Relaxed structures from a DFT study of B at the Σ5 (210)[001] symmetric tilt grain boundary in fcc Ir

They can include metastable forms and reference structures, such as a clean host or a free molecule. Learned potentials proposed many of the starting structures, and made any amorphous part.

A periodic cell (BIr149), relaxed in r2SCAN with the first 25 atoms held:
150
Lattice="9.6125 4.2988 0 0 8.5976 0 0 0 26.6006" pbc="T T T"
Ir 0 0.479 1.174
Ir 1.923 4.778 1.174
Ir 5.767 4.778 1.174
Ir 3.845 9.077 1.174
Ir 7.69 9.077 1.174
Ir 0 3.017 1.84
Ir 3.845 3.017 1.84
Ir 1.923 7.316 1.84
Ir 5.767 7.316 1.84
Ir 7.69 11.615 1.84
Ir 0 2.996 24.702
Ir 3.845 2.996 24.702
Ir 1.923 7.295 24.702
Ir 5.767 7.295 24.702
Ir 7.69 11.594 24.702
Ir 0 0.45 25.368
Ir 1.923 4.749 25.368
Ir 5.767 4.749 25.368
Ir 3.845 9.048 25.368
Ir 7.69 9.048 25.368
Ir 1.922 2.208 26.577
Ir 0 6.507 26.577
Ir 3.845 6.507 26.577
Ir 7.69 6.507 26.577
Ir 5.767 10.806 26.577
Ir 1.922 1.3 2.753
Ir 0.001 5.602 2.752
Ir 3.844 5.602 2.752
Ir 7.689 5.602 2.75
Ir 5.767 9.901 2.75
Ir 1.922 3.863 3.648
Ir 5.766 3.864 3.647
Ir 7.691 8.163 3.647
Ir 0 8.161 3.651
Ir 3.844 8.161 3.651
Ir 0 2.164 4.456
Ir 3.843 2.164 4.455
Ir 1.922 6.459 4.467
Ir 5.768 6.462 4.457
Ir 7.688 10.761 4.457
Ir 3.844 4.742 5.333
Ir 7.688 4.74 5.33
Ir 1.921 9.036 5.335
Ir 5.767 9.039 5.33
Ir 9.611 9.04 5.333
Ir 1.921 3.029 6.229
Ir 5.764 3.028 6.234
Ir 3.846 7.324 6.242
Ir 7.692 7.327 6.235
Ir 9.61 11.623 6.242
Ir 1.921 5.616 7.041
Ir 5.771 5.621 7.018
Ir 9.611 5.619 7.012
Ir 3.844 9.918 7.012
Ir 7.684 9.92 7.018
Ir 0.003 3.907 7.922
Ir 3.84 3.907 7.922
Ir 7.69 3.905 7.92
Ir 1.921 8.202 7.921
Ir 5.765 8.204 7.92
Ir 1.921 2.195 8.788
Ir 3.845 6.478 8.809
Ir 7.699 6.484 8.794
Ir 5.755 10.783 8.793
Ir 9.61 10.776 8.809
Ir 0.008 0.489 9.606
Ir 1.921 4.769 9.624
Ir 5.762 4.783 9.6
Ir 3.833 9.087 9.606
Ir 7.691 9.082 9.6
Ir 0.014 3.059 10.508
Ir 3.827 3.059 10.508
Ir 1.92 7.335 10.508
Ir 5.772 7.331 10.488
Ir 7.681 11.63 10.488
Ir 1.92 1.304 11.377
Ir 7.68 5.604 11.387
Ir 5.773 9.903 11.386
Ir 0.01 5.611 11.454
Ir 3.831 5.612 11.453
Ir 5.768 3.856 12.067
Ir 3.87 8.157 12.075
Ir 7.686 8.155 12.067
Ir 9.582 12.455 12.075
Ir 1.921 3.943 12.246
Ir 3.98 2.11 13.287
Ir 1.921 6.407 13.331
Ir 5.783 6.384 13.264
Ir 9.477 6.407 13.286
Ir 7.672 10.684 13.264
B 1.923 2.196 13.374
Ir 5.757 3.822 14.487
Ir 3.867 8.099 14.474
Ir 7.702 8.121 14.487
Ir 9.591 12.397 14.474
Ir 1.923 1.254 15.237
Ir 3.864 5.572 15.157
Ir 7.686 5.58 15.153
Ir 5.772 9.878 15.154
Ir 9.595 9.87 15.156
Ir 0.027 3.022 16.019
Ir 3.818 3.022 16.018
Ir 1.923 7.24 16.01
Ir 5.773 7.298 16.058
Ir 7.684 11.598 16.059
Ir 0.009 0.445 16.931
Ir 1.923 4.713 16.866
Ir 5.774 4.724 16.941
Ir 3.837 9.042 16.931
Ir 7.683 9.024 16.941
Ir 1.922 2.17 17.739
Ir 0.002 6.429 17.739
Ir 3.844 6.429 17.739
Ir 7.698 6.437 17.763
Ir 5.759 10.735 17.763
Ir 0.007 3.866 18.614
Ir 3.838 3.865 18.614
Ir 7.694 3.863 18.632
Ir 1.923 8.159 18.622
Ir 5.765 8.161 18.632
Ir 0.005 1.279 19.522
Ir 1.923 5.576 19.5
Ir 5.78 5.583 19.51
Ir 3.84 9.877 19.522
Ir 7.677 9.883 19.511
Ir 1.923 2.998 20.308
Ir 5.761 2.992 20.315
Ir -0.001 7.283 20.301
Ir 3.848 7.283 20.3
Ir 7.698 7.291 20.314
Ir 3.848 4.707 21.208
Ir 7.692 4.705 21.212
Ir 1.922 9.006 21.21
Ir 5.764 9.004 21.212
Ir 9.609 9.007 21.208
Ir 0.001 2.133 22.083
Ir 3.844 2.132 22.083
Ir 1.923 6.425 22.063
Ir 5.77 6.43 22.082
Ir 7.688 10.729 22.082
Ir 1.923 3.829 22.898
Ir 5.768 3.833 22.893
Ir 0 8.129 22.893
Ir 3.845 8.129 22.893
Ir 7.69 8.132 22.893
Ir 1.922 1.272 23.786
Ir 0 5.575 23.786
Ir 3.844 5.575 23.785
Ir 7.69 5.575 23.79
Ir 5.767 9.874 23.789

A slab (BIr149), relaxed in r2SCAN with the first 25 atoms held:
150
Lattice="9.6125 4.2988 0 0 8.5976 0 0 0 38" pbc="T T F"
Ir 3.841 2.992 17.566
Ir 1.919 7.29 17.566
Ir 5.764 7.291 17.566
Ir 9.609 7.291 17.566
Ir 7.686 11.589 17.566
Ir 1.919 4.738 18.228
Ir 5.764 4.738 18.228
Ir 9.609 4.738 18.228
Ir 3.841 9.037 18.228
Ir 7.686 9.037 18.228
Ir 1.919 2.225 19.44
Ir 3.841 6.523 19.44
Ir 7.686 6.523 19.44
Ir 5.764 10.822 19.44
Ir 9.609 10.822 19.44
Ir 1.919 4.814 20.633
Ir 5.764 4.814 20.633
Ir 9.609 4.814 20.633
Ir 3.841 9.113 20.633
Ir 7.686 9.113 20.633
Ir 3.841 3.043 21.301
Ir 1.919 7.341 21.301
Ir 5.764 7.341 21.301
Ir 9.609 7.341 21.301
Ir 7.686 11.64 21.301
Ir 0 2.116 6.498
Ir 3.845 2.116 6.497
Ir 1.922 6.415 6.497
Ir 5.767 6.415 6.498
Ir 7.69 10.714 6.498
Ir 1.921 3.824 7.242
Ir 5.766 3.824 7.242
Ir 3.843 8.123 7.242
Ir 7.688 8.123 7.242
Ir 9.611 12.422 7.242
Ir 1.921 1.226 7.984
Ir 3.844 5.525 7.984
Ir 7.689 5.525 7.984
Ir 5.766 9.824 7.984
Ir 9.611 9.824 7.984
Ir 3.843 3.01 8.925
Ir 1.921 7.308 8.925
Ir 5.766 7.308 8.925
Ir 9.611 7.308 8.925
Ir 7.688 11.607 8.925
Ir 1.921 4.729 9.799
Ir 5.766 4.729 9.799
Ir 9.611 4.729 9.799
Ir 3.843 9.028 9.799
Ir 7.688 9.027 9.799
Ir 1.92 2.125 10.61
Ir 3.843 6.424 10.61
Ir 7.688 6.423 10.61
Ir 5.765 10.722 10.61
Ir 9.61 10.722 10.61
Ir 3.842 3.847 11.489
Ir 7.687 3.847 11.489
Ir 1.92 8.146 11.489
Ir 5.765 8.146 11.489
Ir 9.61 8.146 11.489
Ir 1.919 5.561 12.367
Ir 5.764 5.561 12.367
Ir 9.609 5.561 12.367
Ir 3.841 9.86 12.367
Ir 7.686 9.86 12.367
Ir 1.92 2.974 13.169
Ir 5.765 2.974 13.169
Ir 3.842 7.273 13.169
Ir 7.687 7.273 13.169
Ir 9.61 11.572 13.169
Ir 3.842 4.7 14.084
Ir 7.687 4.7 14.084
Ir 1.919 8.999 14.084
Ir 5.764 8.998 14.084
Ir 9.609 8.998 14.084
Ir 3.842 2.119 14.94
Ir 1.92 6.418 14.94
Ir 5.765 6.418 14.94
Ir 9.61 6.418 14.94
Ir 7.687 10.716 14.94
Ir 1.919 3.819 15.751
Ir 5.764 3.819 15.751
Ir 3.842 8.118 15.751
Ir 7.686 8.118 15.751
Ir 9.609 12.416 15.751
Ir 1.918 1.272 16.656
Ir 3.841 5.572 16.656
Ir 7.686 5.572 16.657
Ir 5.763 9.87 16.656
Ir 9.608 9.87 16.656
Ir 1.919 1.321 22.22
Ir 3.84 5.622 22.217
Ir 7.686 5.623 22.216
Ir 5.763 9.922 22.216
Ir 9.609 9.92 22.218
Ir 1.92 3.88 23.094
Ir 5.765 3.883 23.095
Ir 3.844 8.183 23.095
Ir 7.686 8.183 23.095
Ir 9.608 12.482 23.095
Ir 3.843 2.182 23.914
Ir 1.919 6.479 23.92
Ir 5.764 6.48 23.912
Ir 9.607 6.481 23.914
Ir 7.686 10.778 23.912
Ir 3.847 4.753 24.799
Ir 7.691 4.754 24.794
Ir 1.919 9.053 24.795
Ir 5.761 9.053 24.794
Ir 9.604 9.052 24.798
Ir 1.919 3.042 25.676
Ir 5.761 3.041 25.666
Ir 3.846 7.335 25.674
Ir 7.689 7.34 25.666
Ir 9.605 11.634 25.675
Ir 0.004 1.33 26.506
Ir 1.92 5.629 26.471
Ir 5.767 5.631 26.504
Ir 3.835 9.928 26.506
Ir 7.686 9.929 26.505
Ir -0.001 3.913 27.373
Ir 3.84 3.913 27.372
Ir 7.685 3.91 27.368
Ir 1.919 8.206 27.383
Ir 5.766 8.208 27.368
Ir 1.921 2.207 28.224
Ir 0.014 6.499 28.212
Ir 3.827 6.498 28.212
Ir 7.689 6.496 28.195
Ir 5.764 10.795 28.195
Ir 1.92 4.804 29.127
Ir 5.777 4.762 29.066
Ir 9.6 4.782 29.06
Ir 3.851 9.081 29.061
Ir 7.675 9.061 29.066
Ir 1.922 7.251 30.027
Ir 5.772 7.311 29.984
Ir 7.682 11.61 29.982
Ir 3.868 3.042 30.065
Ir 9.588 7.341 30.065
B 1.921 3.278 30.605
Ir 1.921 1.204 30.799
Ir 7.694 5.608 30.764
Ir 3.937 5.652 30.763
Ir 5.759 9.906 30.764
Ir 9.517 9.952 30.763
Ir 5.801 3.906 31.505
Ir 3.869 8.184 31.497
Ir 7.655 8.205 31.505
Ir 9.587 12.483 31.496

A slab (BIr150), relaxed in r2SCAN with the first 25 atoms held:
151
Lattice="9.6125 4.2988 0 0 8.5976 0 0 0 38" pbc="T T F"
Ir 3.841 2.992 17.566
Ir 1.919 7.29 17.566
Ir 5.764 7.291 17.566
Ir 9.609 7.291 17.566
Ir 7.686 11.589 17.566
Ir 1.919 4.738 18.228
Ir 5.764 4.738 18.228
Ir 9.609 4.738 18.228
Ir 3.841 9.037 18.228
Ir 7.686 9.037 18.228
Ir 1.919 2.225 19.44
Ir 3.841 6.523 19.44
Ir 7.686 6.523 19.44
Ir 5.764 10.822 19.44
Ir 9.609 10.822 19.44
Ir 1.919 4.814 20.633
Ir 5.764 4.814 20.633
Ir 9.609 4.814 20.633
Ir 3.841 9.113 20.633
Ir 7.686 9.113 20.633
Ir 3.841 3.043 21.301
Ir 1.919 7.341 21.301
Ir 5.764 7.341 21.301
Ir 9.609 7.341 21.301
Ir 7.686 11.64 21.301
B 1.921 2.21 5.952
Ir 3.86 2.119 6.443
Ir 9.594 6.419 6.443
Ir 5.781 6.411 6.499
Ir 1.922 6.461 6.494
Ir 7.675 10.71 6.5
Ir 5.768 3.831 7.249
Ir 1.921 3.927 7.199
Ir 3.864 8.111 7.248
Ir 7.685 8.13 7.249
Ir 9.589 12.41 7.248
Ir 1.92 1.212 8.027
Ir 3.852 5.535 7.984
Ir 7.681 5.528 8.003
Ir 5.773 9.827 8.003
Ir 9.601 9.833 7.983
Ir 3.856 3.008 8.912
Ir 1.921 7.307 8.93
Ir 5.773 7.312 8.925
Ir 9.597 7.308 8.913
Ir 7.68 11.611 8.925
Ir 1.921 4.72 9.781
Ir 5.752 4.723 9.813
Ir 9.611 4.735 9.791
Ir 3.842 9.034 9.791
Ir 7.701 9.022 9.814
Ir 1.92 2.134 10.597
Ir 3.844 6.428 10.611
Ir 7.69 6.421 10.611
Ir 5.763 10.72 10.612
Ir 9.609 10.728 10.611
Ir 7.684 3.847 11.49
Ir 0.001 3.851 11.488
Ir 3.838 3.851 11.488
Ir 1.92 8.148 11.492
Ir 5.768 8.146 11.49
Ir 1.919 5.564 12.368
Ir 5.767 5.564 12.369
Ir 9.609 5.561 12.37
Ir 3.841 9.86 12.369
Ir 7.684 9.863 12.369
Ir 1.92 2.976 13.163
Ir 5.762 2.975 13.172
Ir 3.842 7.275 13.169
Ir 7.689 7.273 13.172
Ir 9.61 11.574 13.169
Ir 3.84 4.699 14.08
Ir 7.686 4.701 14.086
Ir 1.919 9.002 14.084
Ir 5.765 9 14.085
Ir 9.611 8.998 14.08
Ir 3.843 2.12 14.941
Ir 1.92 6.42 14.942
Ir 5.764 6.418 14.94
Ir 9.608 6.418 14.941
Ir 7.687 10.717 14.941
Ir 1.919 3.82 15.752
Ir 5.763 3.821 15.751
Ir 3.842 8.118 15.752
Ir 7.687 8.12 15.751
Ir 9.609 12.417 15.752
Ir 1.919 1.274 16.656
Ir 3.84 5.571 16.654
Ir 7.686 5.573 16.658
Ir 5.764 9.872 16.658
Ir 9.609 9.87 16.654
Ir 1.919 1.323 22.217
Ir 3.841 5.621 22.217
Ir 7.686 5.621 22.217
Ir 5.763 9.92 22.217
Ir 9.608 9.92 22.217
Ir 1.92 3.885 23.098
Ir 5.765 3.885 23.098
Ir 3.842 8.184 23.098
Ir 7.687 8.184 23.098
Ir 9.61 12.482 23.098
Ir 3.841 2.182 23.914
Ir 1.919 6.481 23.914
Ir 5.764 6.481 23.914
Ir 9.608 6.481 23.914
Ir 7.686 10.78 23.914
Ir 3.842 4.753 24.798
Ir 7.687 4.753 24.798
Ir 1.92 9.051 24.798
Ir 5.765 9.051 24.798
Ir 9.61 9.051 24.798
Ir 1.919 3.038 25.673
Ir 5.764 3.038 25.673
Ir 3.841 7.337 25.673
Ir 7.686 7.337 25.673
Ir 9.609 11.636 25.673
Ir 1.92 5.63 26.498
Ir 5.765 5.63 26.498
Ir 9.61 5.63 26.498
Ir 3.842 9.929 26.498
Ir 7.687 9.929 26.498
Ir 3.842 3.907 27.382
Ir 7.687 3.907 27.382
Ir 1.92 8.206 27.382
Ir 5.764 8.206 27.382
Ir 9.61 8.206 27.382
Ir 1.921 2.208 28.216
Ir 3.843 6.506 28.216
Ir 7.688 6.506 28.216
Ir 5.766 10.805 28.216
Ir 9.611 10.805 28.216
Ir 1.919 4.791 29.069
Ir 5.764 4.791 29.069
Ir 9.609 4.791 29.069
Ir 3.842 9.09 29.069
Ir 7.687 9.09 29.069
Ir -0.001 3.009 30.011
Ir 3.844 3.009 30.011
Ir 1.922 7.308 30.011
Ir 5.767 7.308 30.011
Ir 7.689 11.607 30.011
Ir 1.921 1.307 30.764
Ir 3.844 5.606 30.764
Ir 7.688 5.606 30.764
Ir 5.766 9.905 30.764
Ir 9.611 9.905 30.764
Ir 1.922 3.891 31.5
Ir 5.768 3.891 31.5
Ir 0 8.19 31.5
Ir 3.845 8.19 31.5
Ir 7.69 8.19 31.5

A slab (BIr150), relaxed in r2SCAN with the first 25 atoms held:
151
Lattice="9.6125 4.2988 0 0 8.5976 0 0 0 38" pbc="T T F"
Ir 3.841 2.992 17.566
Ir 1.919 7.29 17.566
Ir 5.764 7.291 17.566
Ir 9.609 7.291 17.566
Ir 7.686 11.589 17.566
Ir 1.919 4.738 18.228
Ir 5.764 4.738 18.228
Ir 9.609 4.738 18.228
Ir 3.841 9.037 18.228
Ir 7.686 9.037 18.228
Ir 1.919 2.225 19.44
Ir 3.841 6.523 19.44
Ir 7.686 6.523 19.44
Ir 5.764 10.822 19.44
Ir 9.609 10.822 19.44
Ir 1.919 4.814 20.633
Ir 5.764 4.814 20.633
Ir 9.609 4.814 20.633
Ir 3.841 9.113 20.633
Ir 7.686 9.113 20.633
Ir 3.841 3.043 21.301
Ir 1.919 7.341 21.301
Ir 5.764 7.341 21.301
Ir 9.609 7.341 21.301
Ir 7.686 11.64 21.301
Ir 1.919 6.38 6.444
Ir 3.889 2.166 6.475
Ir 5.774 6.406 6.498
Ir 9.568 6.464 6.474
B 1.921 8.448 6.466
Ir 7.681 10.705 6.498
Ir 5.764 3.825 7.243
Ir 3.888 8.14 7.167
Ir 7.69 8.123 7.243
Ir 9.566 12.438 7.168
Ir 1.92 3.822 7.25
Ir 1.921 1.28 7.99
Ir 0.002 5.525 7.983
Ir 3.837 5.525 7.982
Ir 7.684 5.519 7.995
Ir 5.77 9.818 7.995
Ir 0.005 3.003 8.923
Ir 3.835 3.004 8.923
Ir 1.92 7.294 8.94
Ir 5.776 7.303 8.931
Ir 7.677 11.602 8.932
Ir 1.92 4.728 9.799
Ir 5.764 4.732 9.798
Ir 9.606 4.726 9.8
Ir 3.847 9.024 9.8
Ir 7.689 9.03 9.798
Ir 1.92 2.127 10.628
Ir 0.001 6.425 10.599
Ir 3.839 6.425 10.599
Ir 7.693 6.425 10.616
Ir 5.759 10.723 10.616
Ir 3.842 3.848 11.491
Ir 7.689 3.844 11.486
Ir 1.919 8.146 11.483
Ir 5.762 8.143 11.486
Ir 9.609 8.147 11.491
Ir 1.919 5.561 12.37
Ir 5.762 5.563 12.367
Ir 9.607 5.563 12.367
Ir 3.843 9.862 12.366
Ir 7.688 9.861 12.366
Ir 1.92 2.977 13.181
Ir 5.766 2.975 13.171
Ir 3.842 7.274 13.167
Ir 7.686 7.274 13.171
Ir 9.609 11.572 13.168
Ir 3.842 4.701 14.084
Ir 7.687 4.699 14.086
Ir 1.919 8.997 14.081
Ir 5.764 8.997 14.086
Ir 9.609 9 14.084
Ir 3.842 2.118 14.94
Ir 1.92 6.419 14.939
Ir 5.765 6.418 14.94
Ir 9.61 6.416 14.94
Ir 7.686 10.717 14.94
Ir 1.919 3.819 15.752
Ir 5.763 3.82 15.751
Ir 3.842 8.117 15.751
Ir 7.687 8.118 15.751
Ir 9.608 12.416 15.751
Ir 1.919 1.273 16.657
Ir 3.841 5.571 16.657
Ir 7.686 5.572 16.657
Ir 5.763 9.871 16.657
Ir 9.609 9.87 16.656
Ir 1.919 1.323 22.218
Ir 3.841 5.621 22.217
Ir 7.686 5.621 22.217
Ir 5.763 9.92 22.217
Ir 9.608 9.92 22.217
Ir 1.92 3.885 23.098
Ir 5.765 3.885 23.098
Ir 3.842 8.184 23.098
Ir 7.687 8.184 23.098
Ir 9.61 12.482 23.098
Ir 3.841 2.182 23.914
Ir 1.919 6.481 23.914
Ir 5.763 6.481 23.914
Ir 9.608 6.481 23.914
Ir 7.686 10.78 23.914
Ir 3.842 4.753 24.798
Ir 7.687 4.753 24.798
Ir 1.92 9.051 24.798
Ir 5.765 9.051 24.798
Ir 9.61 9.051 24.798
Ir 1.919 3.038 25.673
Ir 5.764 3.038 25.673
Ir 3.841 7.337 25.673
Ir 7.686 7.337 25.673
Ir 9.609 11.636 25.673
Ir 1.92 5.63 26.498
Ir 5.765 5.63 26.499
Ir 9.61 5.63 26.498
Ir 3.842 9.929 26.498
Ir 7.687 9.929 26.498
Ir 3.842 3.907 27.382
Ir 7.687 3.907 27.382
Ir 1.919 8.206 27.382
Ir 5.764 8.206 27.382
Ir 9.609 8.206 27.382
Ir 1.921 2.208 28.216
Ir 3.843 6.507 28.216
Ir 7.688 6.506 28.216
Ir 5.766 10.805 28.216
Ir 9.611 10.805 28.216
Ir 1.919 4.791 29.069
Ir 5.764 4.791 29.069
Ir 9.609 4.791 29.069
Ir 3.842 9.09 29.069
Ir 7.687 9.09 29.069
Ir -0.001 3.009 30.011
Ir 3.844 3.009 30.011
Ir 1.922 7.308 30.011
Ir 5.767 7.308 30.011
Ir 7.689 11.606 30.011
Ir 1.921 1.307 30.764
Ir 3.843 5.606 30.764
Ir 7.688 5.606 30.764
Ir 5.766 9.905 30.764
Ir 9.611 9.905 30.764
Ir 1.922 3.891 31.5
Ir 5.767 3.891 31.5
Ir 0 8.19 31.5
Ir 3.845 8.19 31.5
Ir 7.69 8.19 31.5
